Relaxed crystal structures

MnCoIr2 (P63/mmc), relaxed in r2SCAN:
{"group": "P6_3/mmc", "cell": {"a": 2.722, "c": 16.816}, "sites": [["Mn", "2c", "1/3", "2/3", 0.25], ["Co", "2a", 0, 0, 0], ["Ir", "4f", "1/3", "2/3", 0.6232]]}

MnCoIr2 (P4/mmm), relaxed in r2SCAN:
{"group": "P4/mmm", "cell": {"a": 2.719, "c": 7.084}, "sites": [["Mn", "1a", 0, 0, 0], ["Co", "1b", 0, 0, 0.5], ["Ir", "2h", 0.5, 0.5, 0.2549]]}

MnCoIr2 (P4/mmm), relaxed in r2SCAN:
{"group": "P4/mmm", "cell": {"a": 3.87, "c": 3.552}, "sites": [["Mn", "1a", 0, 0, 0], ["Co", "1c", 0.5, 0.5, 0], ["Ir", "2e", 0, 0.5, 0.5]]}

MnCoIr2 (P4/mmm), relaxed in r2SCAN:
{"group": "P4/mmm", "cell": {"a": 2.734, "c": 21.239}, "sites": [["Co", "1a", 0, 0, 0], ["Co", "2h", 0.5, 0.5, 0.0723], ["Ir", "2g", 0, 0, 0.1528], ["Ir", "2h", 0.5, 0.5, 0.2422], ["Mn", "2g", 0, 0, 0.3293], ["Ir", "2h", 0.5, 0.5, 0.4149], ["Mn", "1b", 0, 0, 0.5]]}

MnCoIr2 (P4/mmm), relaxed in r2SCAN:
{"group": "P4/mmm", "cell": {"a": 3.851, "c": 21.229}, "sites": [["Co", "2f", 0, 0.5, 0], ["Co", "2g", 0, 0, 0.0689], ["Co", "2h", 0.5, 0.5, 0.0683], ["Ir", "4i", 0, 0.5, 0.1499], ["Mn", "2g", 0, 0, 0.2402], ["Ir", "2h", 0.5, 0.5, 0.2387], ["Ir", "4i", 0, 0.5, 0.329], ["Mn", "2g", 0, 0, 0.414], ["Mn", "2h", 0.5, 0.5, 0.4149], ["Ir", "2e", 0, 0.5, 0.5]]}

MnCoIr2 (C2/m), relaxed in r2SCAN:
{"group": "C2/m", "cell": {"a": 9.204, "b": 5.381, "c": 8.58, "beta": 90.47}, "sites": [["Co", "2a", 0, 0, 0], ["Co", "2b", 0, 0.5, 0], ["Co", "4e", 0.25, 0.25, 0], ["Mn", "2c", 0, 0, 0.5], ["Mn", "2d", 0, 0.5, 0.5], ["Ir", "4f", 0.25, 0.25, 0.5], ["Mn", "4i", 0.3302, 0, 0.7552], ["Ir", "4i", 0.8329, 0, 0.7581], ["Ir", "8j", 0.0801, 0.2493, 0.7561]]}

MnCoIr2 (P4/mmm), relaxed in r2SCAN:
{"group": "P4/mmm", "cell": {"a": 3.857, "c": 63.305}, "sites": [["Co", "1a", 0, 0, 0], ["Co", "1c", 0.5, 0.5, 0], ["Co", "4i", 0, 0.5, 0.023], ["Co", "2g", 0, 0, 0.0457], ["Co", "2h", 0.5, 0.5, 0.0458], ["Co", "4i", 0, 0.5, 0.0686], ["Co", "2g", 0, 0, 0.0916], ["Co", "2h", 0.5, 0.5, 0.0914], ["Ir", "4i", 0, 0.5, 0.1188], ["Mn", "2g", 0, 0, 0.1485], ["Ir", "2h", 0.5, 0.5, 0.1487], ["Ir", "4i", 0, 0.5, 0.179], ["Ir", "2g", 0, 0, 0.2091], ["Ir", "2h", 0.5, 0.5, 0.2091], ["Ir", "4i", 0, 0.5, 0.2392], ["Mn", "2g", 0, 0, 0.2698], ["Ir", "2h", 0.5, 0.5, 0.2693], ["Ir", "4i", 0, 0.5, 0.2995], ["Mn", "2g", 0, 0, 0.3278], ["Mn", "2h", 0.5, 0.5, 0.3283], ["Ir", "4i", 0, 0.5, 0.3567], ["Mn", "2g", 0, 0, 0.3853], ["Mn", "2h", 0.5, 0.5, 0.3854], ["Ir", "4i", 0, 0.5, 0.414], ["Mn", "2g", 0, 0, 0.4427], ["Mn", "2h", 0.5, 0.5, 0.4427], ["Ir", "4i", 0, 0.5, 0.4713], ["Mn", "1b", 0, 0, 0.5], ["Mn", "1d", 0.5, 0.5, 0.5]]}

MnCoIr2 (Pmma), relaxed in r2SCAN:
{"group": "Pmma", "cell": {"a": 4.227, "b": 2.772, "c": 9.006}, "sites": [["Mn", "2e", 0.25, 0, 0.091], ["Co", "2e", 0.25, 0, 0.5845], ["Ir", "2f", 0.25, 0.5, 0.3457], ["Ir", "2f", 0.25, 0.5, 0.8384]]}

MnCoIr2 (I4/mmm), relaxed in r2SCAN:
{"group": "I4/mmm", "cell": {"a": 3.881, "c": 7.043}, "sites": [["Mn", "2a", 0, 0, 0], ["Co", "2b", 0, 0, 0.5], ["Ir", "4d", 0, 0.5, 0.25]]}

MnCoIr2 (P4/mmm), relaxed in r2SCAN:
{"group": "P4/mmm", "cell": {"a": 7.43, "c": 3.813}, "sites": [["Mn", "1a", 0, 0, 0], ["Mn", "1c", 0.5, 0.5, 0], ["Mn", "2f", 0, 0.5, 0], ["Co", "4m", 0.2437, 0, 0.5], ["Ir", "4j", 0.2399, 0.2399, 0], ["Ir", "4o", 0.2434, 0.5, 0.5]]}
